Relaxed point defects in Zr2FeNiSb2 (R3m)

Each is one defect in a periodic cell, named by the atoms that it adds and removes. Nearby atoms may have rearranged, and its site needn't be the most stable one. Unless it was free, the lattice is the bulk crystal's, which may come from another functional.

Zr in place of one Ni atom (Fe8Ni7Sb16Zr17, charge +2), loosely relaxed in r2SCAN:
48
Lattice="2.1602 -6.2361 6.9974 -6.4807 1.2472 6.9974 -2.1602 -8.7305 -6.9974" pbc="T T T"
Fe -2.117 -8.682 -4.494
Zr -2.088 -6.242 -3.74
Sb -2.154 -8.681 -1.863
Ni -2.167 -6.222 -0.97
Ni -4.316 -9.956 -0.93
Zr -2.182 -11.225 -0.056
Zr -4.306 -7.486 -0.025
Zr -0.019 -7.453 -0.027
Zr -1.599 -3.913 0.061
Sb -2.169 -13.709 1.711
Sb -4.329 -9.971 1.709
Sb -6.42 -6.255 1.704
Sb -2.19 -6.292 1.747
Sb -0.067 -9.897 1.765
Sb 0.064 -2.408 1.813
Sb -4.361 -2.269 2.156
Fe -2.153 -11.231 2.394
Fe -4.298 -7.5 2.541
Fe -6.432 -3.697 2.456
Fe -2.199 -3.694 2.475
Fe -0.047 -7.465 2.556
Zr -4.402 -12.461 3.307
Zr -2.206 -8.791 3.428
Zr -6.444 -8.696 3.418
Zr -4.281 -5.027 3.372
Zr -0.068 -5.013 3.38
Zr -2.084 -1.157 3.435
Sb -2.16 -11.476 4.856
Sb -6.39 -3.792 5.035
Sb -6.584 -11.265 5.072
Sb -4.288 -7.548 5.231
Sb -2.183 -3.757 5.151
Sb -4.297 0.06 5.161
Sb -0.106 -7.57 5.293
Ni -4.297 -12.438 6.053
Ni -6.578 -8.662 6.056
Ni -4.311 -5.011 6.081
Ni -0.048 -5.028 6.081
Ni -6.363 -1.168 6.086
Zr -2.058 -9.573 6.73
Zr -6.468 -13.682 6.965
Zr -4.747 -10.049 7.006
Zr -4.314 -2.484 6.984
Zr -2.192 -6.252 7.094
Sb -4.382 -4.975 8.731
Fe -4.348 -2.481 9.495
Fe -2.189 -6.11 9.59
Zr -4.445 -7.361 10.489

Zr in place of one Ni atom (Fe8Ni7Sb16Zr17, charge -2, atomic moments summing to 1.3 μB), loosely relaxed in r2SCAN:
48
Lattice="2.1602 -6.2361 6.9974 -6.4807 1.2472 6.9974 -2.1602 -8.7305 -6.9974" pbc="T T T"
Fe -2.156 -8.738 -4.464
Zr -2.166 -6.245 -3.6
Sb -2.185 -8.748 -1.85
Ni -4.326 -9.996 -0.917
Ni -2.16 -6.265 -0.914
Zr -2.162 -11.23 -0.011
Zr -8.616 -7.471 0.012
Zr -4.318 -7.498 -0.014
Zr -0.04 -7.467 -0.003
Zr -2.11 -3.76 0.053
Sb -4.36 -9.997 1.719
Sb 0.02 -9.984 1.73
Sb -2.174 -6.22 1.744
Sb -0.002 -2.492 1.746
Sb -2.131 -13.72 1.762
Sb -6.489 -6.245 1.752
Sb -4.316 -2.512 1.757
Fe -4.358 -7.475 2.439
Fe -2.159 -11.251 2.454
Fe 0.028 -7.473 2.459
Fe -6.505 -3.76 2.577
Fe -2.125 -3.755 2.58
Zr -2.179 -8.762 3.205
Zr -4.324 -12.475 3.389
Zr -6.513 -8.735 3.368
Zr -4.344 -4.979 3.4
Zr 0.005 -4.973 3.394
Zr -2.171 -1.266 3.402
Sb -2.171 -11.311 5.121
Sb -6.475 -11.21 5.148
Sb -4.496 -7.423 5.097
Sb 0.175 -7.417 5.106
Sb -2.169 -3.764 5.177
Sb -6.499 -3.73 5.164
Sb -4.314 -0.005 5.166
Zr -2.159 -8.64 5.967
Ni -4.335 -12.51 6.087
Ni -6.539 -8.732 6.078
Ni 0.057 -4.955 6.098
Ni -4.357 -4.95 6.096
Ni -6.412 -1.241 6.097
Zr -4.32 -2.5 6.99
Zr -4.356 -10.017 7.059
Zr -2.137 -6.18 7.132
Sb -4.342 -4.976 8.74
Fe -4.328 -2.49 9.516
Fe -2.142 -6.181 9.573
Zr -4.289 -7.484 10.378

Zr in place of one Ni atom (Fe8Ni7Sb16Zr17, charge -4, atomic moments summing to 1.5 μB), loosely relaxed in r2SCAN:
48
Lattice="2.1602 -6.2361 6.9974 -6.4807 1.2472 6.9974 -2.1602 -8.7305 -6.9974" pbc="T T T"
Fe -2.151 -8.748 -4.461
Zr -2.161 -6.267 -3.608
Sb -2.175 -8.756 -1.845
Ni -4.318 -9.993 -0.897
Ni -2.146 -6.311 -0.914
Zr -2.159 -11.233 0.006
Zr -4.323 -7.514 -0.006
Zr -0.005 -7.483 -0.017
Zr -0.013 -0.022 0
Zr -2.069 -3.763 0.054
Sb -6.494 -6.249 1.742
Sb -2.164 -6.231 1.738
Sb -2.157 -13.744 1.752
Sb -4.32 -9.994 1.756
Sb -0.013 -9.979 1.756
Sb -4.335 -2.489 1.813
Sb 0.018 -2.5 1.78
Fe -2.159 -11.28 2.449
Fe -4.357 -7.466 2.462
Fe 0.031 -7.465 2.46
Fe -6.523 -3.763 2.611
Fe -2.11 -3.758 2.614
Zr -2.165 -8.708 3.316
Zr -4.331 -12.509 3.384
Zr -6.477 -8.719 3.399
Zr -4.344 -4.985 3.409
Zr 0.011 -4.999 3.401
Zr -2.17 -1.27 3.411
Sb -2.179 -11.41 5.091
Sb -4.385 -7.445 5.131
Sb 0.04 -7.444 5.136
Sb -6.478 -11.226 5.154
Sb -6.494 -3.746 5.177
Sb -2.167 -3.746 5.174
Sb -4.323 -0.018 5.181
Ni -4.365 -12.545 6.094
Zr -2.165 -8.83 6.05
Ni -6.537 -8.722 6.086
Ni 0.045 -4.952 6.095
Ni -4.345 -4.936 6.097
Ni -6.408 -1.248 6.121
Zr -2.147 -6.146 7.023
Zr -4.306 -2.494 7.024
Zr -4.398 -10.003 7.059
Sb -4.321 -5 8.741
Fe -4.309 -2.495 9.525
Fe -2.15 -6.214 9.613
Zr -4.329 -7.478 10.425

Zr in place of one Ni atom (Fe8Ni7Sb16Zr17, charge +3, atomic moments summing to 0.9 μB), loosely relaxed in r2SCAN:
48
Lattice="2.1602 -6.2361 6.9974 -6.4807 1.2472 6.9974 -2.1602 -8.7305 -6.9974" pbc="T T T"
Fe -2.117 -8.677 -4.498
Zr -2.098 -6.237 -3.73
Sb -2.147 -8.678 -1.862
Ni -2.169 -6.226 -0.969
Ni -4.311 -9.953 -0.934
Zr -2.183 -11.222 -0.058
Zr -4.307 -7.491 -0.028
Zr -0.019 -7.455 -0.027
Zr -1.605 -3.911 0.037
Sb -2.167 -13.699 1.703
Sb -4.327 -9.975 1.713
Sb -6.419 -6.263 1.703
Sb -2.189 -6.294 1.742
Sb -0.069 -9.899 1.757
Sb 0.078 -2.405 1.797
Sb -4.351 -2.297 2.266
Fe -2.151 -11.227 2.412
Fe -6.414 -3.687 2.442
Fe -4.291 -7.505 2.549
Fe -2.217 -3.677 2.455
Fe -0.048 -7.461 2.554
Zr -4.399 -12.466 3.309
Zr -2.2 -8.785 3.439
Zr -6.442 -8.702 3.415
Zr -4.281 -5.066 3.391
Zr -0.069 -5.012 3.37
Zr -2.06 -1.124 3.434
Sb -2.168 -11.469 4.88
Sb -6.394 -3.796 5.034
Sb -6.593 -11.271 5.059
Sb -2.176 -3.748 5.15
Sb -4.3 -7.557 5.243
Sb -4.293 0.056 5.156
Sb -0.099 -7.559 5.291
Ni -4.311 -12.459 6.046
Ni -6.579 -8.669 6.054
Ni -4.309 -5.008 6.08
Ni -0.049 -5.02 6.075
Ni -6.363 -1.17 6.072
Zr -2.075 -9.545 6.783
Zr -6.471 -13.685 6.955
Zr -4.765 -10.087 6.985
Zr -4.306 -2.482 6.977
Zr -2.192 -6.227 7.072
Sb -4.378 -4.971 8.723
Fe -4.349 -2.487 9.491
Fe -2.186 -6.123 9.571
Zr -4.456 -7.347 10.48

Zr in place of one Ni atom (Fe8Ni7Sb16Zr17, charge +1, atomic moments summing to 2.7 μB), loosely relaxed in r2SCAN:
48
Lattice="2.1602 -6.2361 6.9974 -6.4807 1.2472 6.9974 -2.1602 -8.7305 -6.9974" pbc="T T T"
Fe -2.14 -8.718 -4.501
Zr -2.152 -6.244 -3.642
Sb -2.138 -8.724 -1.855
Ni -2.117 -6.314 -0.956
Ni -4.303 -9.982 -0.917
Zr -1.843 -3.896 -0.09
Zr -2.171 -11.228 -0.008
Zr -4.313 -7.523 -0.036
Sb -2.141 -13.699 1.737
Sb -4.318 -9.99 1.741
Sb -0.036 -9.951 1.743
Sb -6.463 -6.277 1.718
Sb -2.173 -6.298 1.709
Sb 0.029 -2.474 1.734
Sb -4.325 -2.397 2.344
Fe -2.145 -11.228 2.502
Fe -4.311 -7.513 2.511
Fe -0.016 -7.472 2.518
Fe -6.454 -3.732 2.462
Fe -2.16 -3.737 2.464
Zr -4.332 -12.462 3.39
Zr -2.172 -8.75 3.414
Zr -6.472 -8.735 3.384
Zr -4.291 -5.106 3.382
Zr -0.042 -5.013 3.36
Zr -2.049 -1.161 3.434
Sb -6.581 -11.275 5.063
Sb -2.166 -11.311 5.138
Sb -6.416 -3.809 5.07
Sb -2.163 -3.718 5.117
Sb -4.327 -7.544 5.198
Sb -0.057 -7.472 5.209
Sb -4.307 0.006 5.155
Ni -4.356 -12.551 6.06
Ni -6.567 -8.724 6.052
Ni -4.325 -4.974 6.064
Ni -0.007 -4.967 6.068
Ni -6.398 -1.238 6.068
Zr -2.154 -8.895 6.668
Zr -4.675 -10.162 6.921
Zr -6.473 -6.241 6.966
Zr -2.168 -6.047 7.002
Zr -4.303 -2.5 6.979
Sb -4.352 -4.969 8.739
Fe -4.333 -2.499 9.491
Fe -2.161 -6.14 9.566
Zr -4.447 -7.397 10.458
Zr -4.319 -4.986 13.96

Zr in place of one Ni atom (Fe8Ni7Sb16Zr17, charge -1, atomic moments summing to 0.9 μB), loosely relaxed in r2SCAN:
48
Lattice="2.1602 -6.2361 6.9974 -6.4807 1.2472 6.9974 -2.1602 -8.7305 -6.9974" pbc="T T T"
Fe -2.151 -8.722 -4.45
Zr -2.188 -6.259 -3.599
Sb -2.189 -8.755 -1.845
Ni -4.344 -10.002 -0.934
Ni -2.15 -6.295 -0.895
Zr -2.171 -11.222 -0.008
Zr -4.327 -7.501 -0.017
Zr -0.036 -7.494 0.022
Zr -8.548 -7.423 0.056
Zr -2.063 -3.835 0.091
Sb -4.312 -2.507 1.643
Sb -4.442 -10.043 1.663
Sb -2.154 -13.736 1.753
Sb 0.007 -10.007 1.751
Sb -2.189 -6.257 1.787
Sb -6.469 -6.209 1.764
Sb -0.001 -2.468 1.753
Fe -2.203 -11.279 2.447
Fe -4.379 -7.497 2.448
Fe -6.479 -3.746 2.539
Fe -0.03 -7.513 2.6
Fe -2.145 -3.759 2.571
Zr -2.344 -8.865 3.14
Zr -4.34 -12.487 3.394
Zr -6.501 -8.718 3.392
Zr -4.35 -4.966 3.401
Zr -0.029 -4.928 3.407
Zr -2.197 -1.268 3.39
Sb -2.167 -11.286 5.141
Sb -4.402 -7.446 5.142
Sb -6.479 -11.196 5.155
Sb 0.39 -7.27 5.17
Sb -6.514 -3.76 5.151
Sb -2.187 -3.74 5.17
Sb -4.311 -0.009 5.163
Zr -1.901 -8.554 5.771
Ni -4.316 -12.482 6.087
Ni -6.513 -8.716 6.093
Ni -4.389 -4.961 6.108
Ni 0.039 -4.901 6.122
Ni -6.378 -1.262 6.119
Zr -4.345 -9.987 6.98
Zr -4.359 -2.528 6.982
Zr -2.216 -6.115 7.102
Sb -4.377 -4.987 8.777
Fe -4.36 -2.503 9.525
Fe -2.173 -6.209 9.556
Zr -4.26 -7.537 10.381

Zr in place of one Ni atom (Fe8Ni7Sb16Zr17, charge -3, atomic moments summing to 2.1 μB), loosely relaxed in r2SCAN:
48
Lattice="2.1602 -6.2361 6.9974 -6.4807 1.2472 6.9974 -2.1602 -8.7305 -6.9974" pbc="T T T"
Fe -2.153 -8.735 -4.473
Zr -2.163 -6.248 -3.616
Sb -2.175 -8.745 -1.857
Ni -4.321 -9.984 -0.911
Ni -2.151 -6.287 -0.92
Zr -2.162 -11.223 -0.008
Zr -4.32 -7.498 -0.015
Zr -0.019 -7.473 -0.02
Zr -2.107 -3.767 0.048
Sb -2.15 -13.726 1.745
Sb -4.33 -9.985 1.734
Sb -0.001 -9.975 1.734
Sb -6.492 -6.241 1.739
Sb -2.166 -6.234 1.742
Sb 0.001 -2.487 1.748
Sb -4.325 -2.492 1.815
Fe -2.16 -11.259 2.45
Fe -4.357 -7.469 2.452
Fe 0.035 -7.462 2.451
Fe -6.51 -3.755 2.588
Fe -2.121 -3.75 2.591
Zr -2.168 -8.729 3.303
Zr -4.33 -12.489 3.373
Zr -6.495 -8.723 3.374
Zr -4.344 -4.984 3.396
Zr 0.008 -4.971 3.38
Zr -2.162 -1.254 3.404
Sb -2.176 -11.354 5.099
Sb -6.478 -11.215 5.143
Sb -4.433 -7.426 5.102
Sb 0.106 -7.408 5.098
Sb -6.495 -3.734 5.164
Sb -2.17 -3.743 5.166
Sb -4.322 -0.007 5.161
Zr -2.156 -8.727 6.043
Ni -4.352 -12.524 6.081
Ni -6.532 -8.723 6.072
Ni -4.349 -4.937 6.089
Ni 0.049 -4.946 6.084
Ni -6.422 -1.236 6.097
Zr -6.478 -13.718 6.994
Zr -4.367 -10.009 7.048
Zr -2.144 -6.171 7.042
Zr -4.315 -2.485 7.002
Sb -4.326 -4.981 8.731
Fe -4.319 -2.482 9.508
Fe -2.146 -6.203 9.587
Zr -4.318 -7.472 10.396

Zr in place of one Sb atom (Fe8Ni8Sb15Zr17, charge +1, atomic moments summing to 1.4 μB), relaxed in r2SCAN:
48
Lattice="2.1602 -6.2361 6.9974 -6.4807 1.2472 6.9974 -2.1602 -8.7305 -6.9974" pbc="T T T"
Fe -2.136 -8.708 -4.476
Zr -2.153 -6.234 -3.622
Sb -2.134 -8.712 -1.835
Ni -4.303 -9.975 -0.899
Ni -2.158 -6.238 -0.929
Zr -2.151 -11.224 -0.014
Zr -4.318 -7.491 -0.027
Zr -2.153 -3.746 -0.047
Sb -2.15 -13.723 1.717
Sb -4.321 -9.991 1.738
Sb 0.005 -9.974 1.714
Sb -6.469 -6.244 1.711
Sb -2.176 -6.238 1.718
Sb 0.001 -2.477 1.72
Zr -4.31 -2.497 1.857
Fe -2.153 -11.239 2.508
Fe -4.316 -7.499 2.514
Fe -0.011 -7.462 2.518
Fe -6.416 -3.701 2.528
Fe -2.223 -3.703 2.518
Zr -4.316 -12.481 3.386
Zr -6.481 -8.732 3.386
Zr -2.166 -8.745 3.361
Zr -4.339 -5.082 3.439
Zr -0.008 -4.966 3.385
Zr -2.078 -1.196 3.441
Sb -6.485 -11.226 5.138
Sb -2.16 -11.228 5.134
Sb -4.316 -7.52 5.167
Sb -0.042 -7.469 5.165
Sb -6.479 -3.731 5.159
Sb -2.181 -3.734 5.161
Sb -4.323 -0.014 5.158
Ni -4.311 -12.481 6.064
Ni -6.475 -8.726 6.078
Ni -2.154 -8.74 6.123
Ni -4.324 -4.993 6.096
Ni 0.009 -4.982 6.072
Ni -6.479 -1.232 6.094
Zr -4.313 -9.986 6.965
Zr -6.474 -6.227 6.976
Zr -2.162 -6.228 6.967
Zr -4.318 -2.491 6.999
Sb -4.331 -4.988 8.728
Fe -2.157 -6.301 9.523
Fe -4.323 -2.503 9.514
Zr -4.396 -7.431 10.431
Zr -4.315 -4.98 13.972

Fe in place of one Zr atom (Fe9Ni8Sb16Zr15, charge +2, atomic moments summing to 4.1 μB), loosely relaxed in r2SCAN:
48
Lattice="2.1602 -6.2361 6.9974 -6.4807 1.2472 6.9974 -2.1602 -8.7305 -6.9974" pbc="T T T"
Fe -2.142 -8.721 -4.484
Zr -2.151 -6.231 -3.622
Sb -2.168 -8.731 -1.873
Ni -4.318 -9.978 -0.932
Ni -2.155 -6.238 -0.943
Zr -4.295 -7.486 -0.06
Zr -0.024 -7.497 -0.055
Zr -2.156 -11.209 -0.048
Zr -2.161 -3.731 -0.024
Sb -2.168 -13.719 1.725
Sb -4.337 -9.987 1.697
Sb 0.013 -9.984 1.701
Sb -6.474 -6.254 1.721
Sb -2.164 -6.238 1.709
Sb -4.329 -2.5 1.718
Sb -0.006 -2.499 1.725
Fe -2.161 -11.081 2.531
Fe -6.47 -3.761 2.52
Fe -2.163 -3.741 2.52
Fe -4.206 -7.569 2.557
Fe -0.108 -7.563 2.561
Fe -2.17 -8.715 3.322
Zr -4.333 -12.487 3.394
Zr -6.498 -8.77 3.392
Zr -4.311 -4.983 3.39
Zr -0.022 -4.973 3.401
Zr -2.171 -1.238 3.376
Sb -6.488 -11.241 5.147
Sb -2.164 -11.173 5.141
Sb -6.487 -3.75 5.144
Sb -4.289 -7.513 5.152
Sb -0.051 -7.502 5.156
Sb -2.176 -3.743 5.151
Sb -4.329 -0.005 5.151
Ni -2.159 -8.731 6.046
Ni -4.305 -12.481 6.08
Ni -6.479 -8.738 6.064
Ni -4.331 -4.999 6.084
Ni -0.002 -4.982 6.088
Ni -6.48 -1.25 6.077
Zr -4.31 -9.987 6.976
Zr -2.165 -6.236 6.99
Zr -4.34 -2.506 6.971
Sb -4.337 -5.004 8.722
Fe -2.174 -6.232 9.522
Fe -4.323 -2.517 9.514
Zr -4.312 -7.506 10.406
Zr -4.323 -4.995 13.973

Fe in place of one Zr atom (Fe9Ni8Sb16Zr15, charge -2, atomic moments summing to 4.2 μB), loosely relaxed in r2SCAN:
48
Lattice="2.1602 -6.2361 6.9974 -6.4807 1.2472 6.9974 -2.1602 -8.7305 -6.9974" pbc="T T T"
Fe -2.17 -8.74 -4.471
Zr -2.181 -6.24 -3.584
Sb -2.169 -8.731 -1.842
Ni -4.329 -9.981 -0.9
Ni -2.164 -6.224 -0.903
Zr -2.16 -11.208 0.013
Zr -4.306 -7.469 0
Zr -0.002 -7.506 0.001
Zr -2.172 -3.74 0.016
Sb -2.165 -13.729 1.743
Sb -6.505 -6.232 1.739
Sb -4.328 -9.975 1.771
Sb -0.005 -9.979 1.776
Sb -2.161 -6.238 1.77
Sb -4.333 -2.505 1.78
Sb -0.006 -2.505 1.762
Fe -2.163 -11.256 2.505
Fe -4.351 -7.464 2.508
Fe 0.032 -7.47 2.511
Fe -6.488 -3.745 2.557
Fe -2.158 -3.74 2.552
Fe -2.172 -8.727 2.762
Zr -4.314 -12.481 3.411
Zr -6.485 -8.719 3.41
Zr -4.339 -5.006 3.417
Zr 0.006 -4.998 3.414
Zr -2.17 -1.255 3.406
Sb -2.177 -11.128 5.12
Sb -4.242 -7.538 5.118
Sb -0.102 -7.542 5.116
Sb -6.492 -11.227 5.166
Sb -6.49 -3.751 5.179
Sb -2.166 -3.748 5.172
Sb -4.327 0.001 5.172
Ni -4.322 -12.469 6.096
Ni -6.467 -8.736 6.092
Ni -4.312 -5 6.104
Ni -0.001 -5.003 6.097
Ni -6.486 -1.249 6.108
Ni -2.157 -8.733 6.182
Zr -4.314 -9.97 7.008
Zr -2.159 -6.256 7.011
Zr 2.14 -6.25 6.989
Zr -4.318 -2.496 7.012
Sb -4.314 -4.994 8.748
Fe -2.152 -6.241 9.546
Fe -4.319 -2.496 9.528
Zr -4.33 -7.472 10.423

Fe in place of one Zr atom (Fe9Ni8Sb16Zr15, charge -4, atomic moments summing to 2.2 μB), loosely relaxed in r2SCAN:
48
Lattice="2.1602 -6.2361 6.9974 -6.4807 1.2472 6.9974 -2.1602 -8.7305 -6.9974" pbc="T T T"
Fe -2.176 -8.742 -4.484
Zr -2.185 -6.229 -3.591
Sb -2.162 -8.725 -1.86
Ni -4.342 -9.991 -0.913
Ni -2.159 -6.207 -0.911
Zr -2.156 -11.172 0.02
Zr -4.285 -7.489 0.007
Zr -0.02 -7.517 0.005
Zr -2.169 -3.74 0.022
Sb -2.166 -13.732 1.735
Sb -6.509 -6.237 1.727
Sb -4.327 -9.976 1.771
Sb 0.017 -9.985 1.765
Sb -2.16 -6.238 1.77
Sb -4.333 -2.504 1.779
Sb -0.003 -2.503 1.758
Fe -2.147 -8.747 2.323
Fe -2.163 -11.297 2.513
Fe 0.067 -7.451 2.519
Fe -4.388 -7.444 2.501
Fe -6.478 -3.755 2.555
Fe -2.15 -3.732 2.553
Zr -4.307 -12.474 3.41
Zr -6.471 -8.717 3.397
Zr -4.334 -5.016 3.403
Zr 0.008 -5.017 3.412
Zr -2.171 -1.254 3.401
Sb -2.173 -11.13 5.122
Sb -0.114 -7.551 5.107
Sb -4.246 -7.538 5.117
Sb -6.495 -11.229 5.161
Sb -6.483 -3.748 5.174
Sb -2.162 -3.747 5.171
Sb -4.332 0 5.165
Ni -4.323 -12.474 6.092
Ni -6.447 -8.744 6.078
Ni -4.31 -5.003 6.1
Ni -0.005 -5.004 6.093
Ni -6.489 -1.247 6.099
Ni -2.162 -8.734 6.189
Zr -4.315 -9.976 7.008
Zr -2.159 -6.259 7.008
Zr 2.134 -6.255 6.974
Zr -4.317 -2.489 7.01
Sb -4.31 -4.992 8.74
Fe -2.152 -6.243 9.538
Fe -4.326 -2.499 9.524
Zr -4.34 -7.471 10.419

Fe in place of one Zr atom (Fe9Ni8Sb16Zr15, charge +3, atomic moments summing to 0.8 μB), loosely relaxed in r2SCAN:
48
Lattice="2.1602 -6.2361 6.9974 -6.4807 1.2472 6.9974 -2.1602 -8.7305 -6.9974" pbc="T T T"
Fe -2.144 -8.723 -4.479
Zr -2.149 -6.227 -3.607
Sb -2.172 -8.733 -1.87
Ni -4.321 -9.973 -0.932
Ni -2.159 -6.249 -0.934
Zr -2.163 -11.215 -0.05
Zr -4.321 -7.487 -0.062
Zr -0.019 -7.5 -0.043
Zr -2.166 -3.728 -0.039
Sb -2.165 -13.701 1.732
Sb -4.339 -10.009 1.702
Sb 0.006 -9.991 1.694
Sb -6.47 -6.255 1.727
Sb -2.145 -6.227 1.695
Sb -4.33 -2.488 1.697
Sb -0.017 -2.496 1.709
Fe -6.453 -3.751 2.518
Fe -2.174 -3.738 2.51
Fe -2.152 -11.084 2.553
Fe -4.144 -7.591 2.607
Fe -0.114 -7.57 2.573
Zr -4.335 -12.47 3.396
Zr -6.505 -8.774 3.39
Fe -2.143 -8.829 3.372
Zr -4.317 -4.958 3.383
Zr -0.01 -4.969 3.392
Zr -2.171 -1.238 3.37
Sb -2.163 -11.196 5.14
Sb -2.172 -3.737 5.143
Sb -4.331 -0.006 5.142
Sb -6.484 -11.245 5.154
Sb -4.325 -7.499 5.181
Sb -0.035 -7.485 5.166
Sb -6.492 -3.745 5.15
Ni -2.166 -8.726 5.984
Ni -4.3 -12.486 6.08
Ni -6.484 -8.74 6.062
Ni -4.331 -4.989 6.077
Ni 0 -4.974 6.085
Ni -6.48 -1.247 6.069
Zr -4.311 -9.995 6.962
Zr -2.169 -6.216 6.976
Zr -4.342 -2.502 6.974
Sb -4.349 -4.995 8.721
Fe -2.174 -6.234 9.512
Fe -4.339 -2.505 9.526
Zr -4.319 -7.488 10.386
Zr -4.317 -4.994 13.98

Fe in place of one Zr atom (Fe9Ni8Sb16Zr15, charge +1, atomic moments summing to 2.9 μB), loosely relaxed in r2SCAN:
48
Lattice="2.1602 -6.2361 6.9974 -6.4807 1.2472 6.9974 -2.1602 -8.7305 -6.9974" pbc="T T T"
Fe -2.152 -8.722 -4.494
Zr -2.156 -6.225 -3.615
Sb -2.168 -8.734 -1.875
Ni -4.32 -9.975 -0.925
Ni -2.155 -6.242 -0.93
Zr -2.159 -11.204 -0.026
Zr -4.301 -7.488 -0.033
Zr -2.162 -3.741 -0.017
Sb -2.165 -13.704 1.729
Sb -4.328 -9.986 1.729
Sb 0.004 -9.981 1.73
Sb -6.471 -6.249 1.729
Sb -2.16 -6.243 1.729
Sb -4.328 -2.502 1.732
Sb -0.008 -2.5 1.734
Fe -2.159 -11.092 2.518
Fe -4.205 -7.556 2.519
Fe -0.107 -7.552 2.525
Fe -6.477 -3.751 2.516
Fe -2.162 -3.751 2.521
Fe -2.169 -8.736 3.291
Zr -4.332 -12.469 3.39
Zr -6.476 -8.748 3.383
Zr -4.306 -5.004 3.391
Zr -0.02 -4.997 3.396
Zr -2.173 -1.241 3.371
Sb -6.494 -11.235 5.149
Sb -2.166 -11.18 5.125
Sb -4.282 -7.519 5.128
Sb -0.055 -7.512 5.132
Sb -6.486 -3.754 5.143
Sb -2.172 -3.737 5.148
Sb -4.332 -0.004 5.145
Ni -2.159 -8.735 6.045
Ni -4.31 -12.479 6.082
Ni -6.477 -8.736 6.067
Ni -4.324 -5 6.083
Ni -0.004 -4.984 6.086
Ni -6.484 -1.253 6.077
Zr -4.314 -9.985 6.98
Zr -6.49 -6.256 6.964
Zr -2.164 -6.238 6.987
Zr 2.155 -6.243 6.978
Zr -4.332 -2.501 6.984
Sb -4.34 -5.002 8.73
Fe -2.167 -6.225 9.511
Fe -4.325 -2.508 9.519
Zr -4.336 -7.495 10.392

Fe in place of one Zr atom (Fe9Ni8Sb16Zr15, charge +5, atomic moments summing to 0.7 μB), loosely relaxed in r2SCAN:
48
Lattice="2.1602 -6.2361 6.9974 -6.4807 1.2472 6.9974 -2.1602 -8.7305 -6.9974" pbc="T T T"
Fe -2.149 -8.708 -4.471
Zr -2.133 -6.238 -3.612
Sb -2.174 -8.734 -1.868
Ni -4.315 -9.99 -0.936
Ni -2.154 -6.249 -0.945
Zr -2.165 -11.217 -0.077
Zr -4.3 -7.49 -0.058
Zr -0.026 -7.495 -0.067
Zr -2.15 -3.74 -0.072
Sb -2.16 -13.7 1.703
Sb -4.356 -9.976 1.683
Sb 0.025 -9.97 1.68
Sb -6.463 -6.251 1.699
Sb -2.165 -6.244 1.7
Sb -4.333 -2.503 1.701
Sb 0 -2.492 1.712
Fe -6.47 -3.773 2.529
Fe -2.151 -3.751 2.543
Fe -2.155 -11.008 2.612
Fe -4.204 -7.57 2.564
Fe -0.116 -7.565 2.566
Zr -4.324 -12.475 3.414
Zr -6.487 -8.73 3.407
Fe -2.199 -8.654 3.373
Zr -4.319 -5.008 3.404
Zr -0.007 -5.005 3.429
Zr -2.15 -1.232 3.384
Sb -4.296 -7.512 5.147
Sb -0.047 -7.504 5.144
Sb -6.483 -3.766 5.146
Sb -6.489 -11.238 5.161
Sb -2.164 -11.208 5.182
Sb -2.177 -3.742 5.163
Sb -4.33 -0.018 5.167
Ni -2.159 -8.741 5.994
Ni -4.308 -12.482 6.077
Ni -6.49 -8.739 6.059
Ni -4.327 -5.007 6.073
Ni -0.001 -4.981 6.086
Ni -6.481 -1.257 6.069
Zr -2.167 -6.252 6.935
Zr -4.35 -2.52 6.944
Zr -4.322 -9.989 6.95
Sb -4.353 -5.013 8.696
Fe -2.164 -6.206 9.541
Fe -4.313 -2.528 9.55
Zr -4.332 -7.507 10.424
Zr -4.32 -4.997 13.969

Fe in place of one Zr atom (Fe9Ni8Sb16Zr15, charge -1, atomic moments summing to 5.2 μB), relaxed in r2SCAN:
48
Lattice="2.1602 -6.2361 6.9974 -6.4807 1.2472 6.9974 -2.1602 -8.7305 -6.9974" pbc="T T T"
Fe -2.164 -8.733 -4.485
Zr -2.167 -6.232 -3.6
Sb -2.169 -8.732 -1.851
Ni -4.318 -9.975 -0.91
Ni -2.156 -6.241 -0.909
Zr -2.161 -11.223 -0.012
Zr -4.321 -7.47 -0.019
Zr -2.163 -3.759 0.006
Sb -2.167 -13.72 1.741
Sb -6.491 -6.238 1.735
Sb -4.328 -2.503 1.739
Sb -0.005 -2.503 1.742
Sb -4.291 -9.954 1.769
Sb -0.043 -9.958 1.77
Sb -2.163 -6.284 1.769
Fe -2.162 -11.203 2.525
Fe -4.305 -7.491 2.524
Fe -0.018 -7.498 2.529
Fe -6.482 -3.744 2.527
Fe -2.159 -3.742 2.526
Fe -2.162 -8.731 3.343
Zr -4.327 -12.474 3.392
Zr -6.486 -8.735 3.391
Zr -4.323 -4.997 3.392
Zr -0.009 -4.993 3.398
Zr -2.17 -1.249 3.386
Sb -2.176 -11.168 5.134
Sb -4.279 -7.516 5.129
Sb -0.063 -7.524 5.134
Sb -6.495 -11.232 5.154
Sb -6.483 -3.748 5.163
Sb -2.171 -3.743 5.156
Sb -4.332 -0.003 5.154
Ni -4.325 -12.471 6.084
Ni -6.481 -8.733 6.084
Ni -2.162 -8.735 6.078
Ni -4.313 -4.992 6.091
Ni -0.005 -4.997 6.088
Ni -6.482 -1.253 6.093
Zr -4.334 -9.974 7
Zr -6.472 -6.248 6.979
Zr -2.162 -6.242 6.996
Zr 2.147 -6.244 6.984
Zr -4.308 -2.488 7.011
Sb -4.329 -4.996 8.742
Fe -2.159 -6.241 9.519
Fe -4.318 -2.497 9.517
Zr -4.331 -7.489 10.395
